Relaxed structures: R-3c NaNO3(0001) on Fd-3m Si(111)

4 cells of NaNO3(0001) on 7 of Si(111), with [11-20] along [2-31]; the film is strained by +0.9% and +0.9% in the plane and −1.0% along its normal. The learned potential PET-MAD placed the film on the substrate, for up to three pairs of terminations. DFT then relaxed up to 6 Å on each side of the interface, with the rest of the substrate held and the rest of the film rigid, and the same atoms of each slab alone.

The interface (H7N28Na28O84Si112), relaxed in r2SCAN+rVV10:
259
Lattice="-1.9202 9.9774 0 -7.6806 -6.6516 0 0 0 60.48" pbc="T T F"
H -5.749 -3.32 7.838
H -7.669 0.006 7.838
H -3.829 0.006 7.838
H -9.589 3.332 7.838
H -5.749 3.332 7.838
H -1.909 3.332 7.838
H -3.829 6.657 7.838
Si -5.752 -3.322 9.331
Si -7.672 0.004 9.331
Si -3.832 0.004 9.331
Si -9.592 3.33 9.331
Si -5.752 3.33 9.331
Si -1.911 3.33 9.331
Si -3.832 6.655 9.331
Si -7.673 -2.215 10.088
Si -3.833 -2.215 10.088
Si -5.753 1.111 10.088
Si -1.913 1.111 10.088
Si -7.673 4.437 10.088
Si -3.833 4.437 10.088
Si -1.912 7.763 10.088
Si -7.671 -2.214 12.437
Si -3.831 -2.214 12.437
Si -5.751 1.112 12.437
Si -1.911 1.112 12.437
Si -7.671 4.438 12.437
Si -3.831 4.438 12.437
Si -1.911 7.764 12.437
Si -7.671 -4.431 13.216
Si -5.751 -1.106 13.216
Si -1.911 -1.106 13.216
Si -7.671 2.22 13.216
Si -3.831 2.22 13.216
Si -5.751 5.546 13.216
Si -1.91 5.546 13.216
Si -7.681 -4.434 15.563
Si -5.76 -1.109 15.563
Si -1.92 -1.109 15.563
Si -7.681 2.217 15.563
Si -3.84 2.217 15.563
Si -5.76 5.543 15.563
Si -1.92 5.543 15.563
Si -5.76 -3.326 16.347
Si -7.681 0 16.347
Si -3.84 0 16.347
Si 0 0 16.347
Si -5.76 3.326 16.347
Si -1.92 3.326 16.347
Si -3.84 6.652 16.347
Si -5.76 -3.326 18.698
Si -7.681 0 18.698
Si -3.84 0 18.698
Si 0 0 18.698
Si -5.76 3.326 18.698
Si -1.92 3.326 18.698
Si -3.84 6.652 18.698
Si -7.681 -2.217 19.482
Si -3.84 -2.217 19.482
Si -5.76 1.109 19.482
Si -1.92 1.109 19.482
Si -7.681 4.434 19.482
Si -3.84 4.434 19.482
Si -1.92 7.76 19.482
Si -7.681 -2.217 21.834
Si -3.84 -2.217 21.834
Si -5.76 1.109 21.834
Si -1.92 1.109 21.834
Si -7.681 4.434 21.834
Si -3.84 4.434 21.834
Si -1.92 7.76 21.834
Si -7.681 -4.434 22.618
Si -5.76 -1.109 22.618
Si -1.92 -1.109 22.618
Si -7.681 2.217 22.618
Si -3.84 2.217 22.618
Si -5.76 5.543 22.618
Si -1.92 5.543 22.618
Si -7.681 -4.434 24.97
Si -5.76 -1.109 24.97
Si -1.92 -1.109 24.97
Si -7.681 2.217 24.97
Si -3.84 2.217 24.97
Si -5.76 5.543 24.97
Si -1.92 5.543 24.97
Si -5.76 -3.326 25.754
Si -7.681 0 25.754
Si -3.84 0 25.754
Si 0 0 25.754
Si -5.76 3.326 25.754
Si -1.92 3.326 25.754
Si -3.84 6.652 25.754
Si -5.762 -3.314 28.117
Si -7.717 -0.016 28.093
Si -3.813 -0.031 28.084
Si -5.736 3.348 28.086
Si -1.911 3.335 28.118
Si -3.804 6.662 28.126
Si -1.926 9.971 28.141
Si -5.758 1.09 28.693
Si -7.678 -2.222 28.95
Si -3.822 -2.239 28.901
Si -1.933 1.124 28.925
Si -7.671 4.436 28.868
Si -3.823 4.446 28.912
Si -1.89 7.771 29.011
Si -5.761 0.976 30.971
Si -7.611 4.457 31.242
Si -3.854 -2.264 31.25
Si -2.005 1.118 31.339
Si -3.781 4.541 31.262
Si -7.727 -2.105 31.357
Si -1.853 7.644 31.433
Si -7.689 -4.399 31.6
Si -4.054 2.277 31.815
Si -7.491 2.192 31.883
Si -1.908 -1.148 31.965
Si -5.704 -1.098 32.128
Si -5.712 5.545 32.184
Si -1.938 5.478 32.44
O -6.864 2.347 33.518
O -4.55 2.303 33.5
O -2.014 -1.319 33.725
O -5.622 -0.902 33.684
O -5.693 5.488 33.776
O -2.154 0.798 34.163
N -5.689 2.122 34.176
N -2.171 -0.306 34.635
Na -4.057 6.551 34.907
Na -6.846 4.28 35.297
Na -2.39 2.806 35.495
Na -6.254 -0.664 35.681
O -8.386 -2.326 36.311
O -7.011 -5.279 36.406
O -2.619 5.336 36.371
N -1.365 5.391 36.416
O -8.456 -0.172 36.517
O -3.251 -2.096 36.661
N -0.3 0.632 36.73
N -4.196 -2.907 36.775
O -4.318 2.959 36.757
O -5.867 5.837 36.768
O -2.086 9.383 36.809
O -5.369 -2.506 36.874
O -4.946 0.889 36.88
N -5.231 2.103 36.866
O -6.416 2.481 36.92
O -1.414 1.171 36.973
Na -7.123 -3.486 38.011
Na -3.134 -0.126 37.981
Na -8.171 1.557 38.077
Na -4.226 4.864 38.115
O -7.058 -1.482 39.303
O -2.489 3.907 39.309
O -5.426 -4.405 39.395
O -1.576 -1.129 39.449
O -4.942 -0.999 39.425
N -6.136 -0.633 39.376
O -6.423 0.586 39.411
O -3.172 1.847 39.418
N -2.241 2.679 39.415
O -8.055 3.527 39.354
N -7.107 4.345 39.4
O -4.257 6.824 39.366
O -2.12 7.175 39.356
N -3.291 7.62 39.39
O -1.055 2.302 39.522
O -5.926 3.939 39.463
Na -4.202 -2.888 40.716
Na -0.362 0.438 40.716
Na -5.162 2.101 40.716
Na -1.322 5.427 40.716
O -6.98 -4.68 42.054
N -7.083 -3.445 42.055
O -8.206 -2.915 42.058
O -6.062 -2.735 42.059
O -3.139 -1.354 42.054
N -3.242 -0.119 42.055
O -7.94 0.309 42.054
O -4.366 0.411 42.058
O -2.222 0.591 42.059
N -8.043 1.544 42.055
O -9.166 2.074 42.058
O -7.022 2.254 42.059
O -4.1 3.635 42.054
N -4.202 4.87 42.055
O -5.326 5.4 42.058
O -3.182 5.58 42.059
Na -6.122 -0.671 43.35
Na -2.281 2.654 43.35
Na -7.082 4.317 43.35
Na -3.241 7.643 43.35
O -5.209 -3.615 44.663
N -4.202 -2.887 44.664
O -7.871 -1.731 44.66
O -4.329 -1.652 44.661
O -1.369 -0.289 44.663
N -0.362 0.439 44.664
O -6.169 1.374 44.663
O -4.031 1.595 44.66
O -0.489 1.674 44.661
N -5.162 2.102 44.664
O -8.831 3.258 44.66
O -5.289 3.337 44.661
O -2.329 4.7 44.663
N -1.322 5.428 44.664
O -4.991 6.583 44.66
O -1.449 6.662 44.661
Na -7.082 -3.442 45.982
Na -3.242 -0.116 45.982
Na -8.043 1.547 45.982
Na -4.202 4.873 45.982
O -6.369 -5.248 47.331
O -5.92 -1.901 47.311
O -2.473 -1.937 47.327
N -6.151 -0.674 47.3
O -7.329 -0.259 47.331
O -5.205 0.14 47.257
O -1.985 1.439 47.304
O -6.88 3.087 47.311
O -3.433 3.052 47.327
N -7.111 4.315 47.3
O -6.165 5.129 47.257
O -2.945 6.428 47.304
N -2.247 2.661 47.355
O -1.312 3.492 47.434
N -3.207 7.649 47.355
O -2.272 8.481 47.434
Na -4.27 -2.924 48.59
Na -5.23 2.065 48.59
Na -0.313 0.493 48.766
Na -1.273 5.481 48.766
O -3.48 1.082 49.758
O -4.44 6.071 49.758
O -4.152 -0.97 49.86
N -3.228 -0.134 49.885
O -5.113 4.019 49.86
N -4.188 4.855 49.885
O -5.949 -3.88 50.001
O -2.042 -0.504 50.042
O -6.91 1.109 50.001
O -3.002 4.485 50.042
N -7.106 -3.45 50.186
O -7.334 -2.224 50.201
N -8.066 1.539 50.186
O -8.294 2.765 50.201
O -8.046 -4.27 50.36
O -9.006 0.719 50.36
Na -2.554 2.543 51.291
Na -3.514 7.532 51.291
Na -5.892 -0.573 51.461
Na -6.852 4.416 51.461
O -4.623 1.133 52.389
O -5.583 6.122 52.389
N -4.155 -2.708 52.518
N -5.116 2.281 52.518
O -5.395 -2.555 52.57
O -3.391 -1.715 52.564
O -6.355 2.434 52.57
O -4.351 3.274 52.564
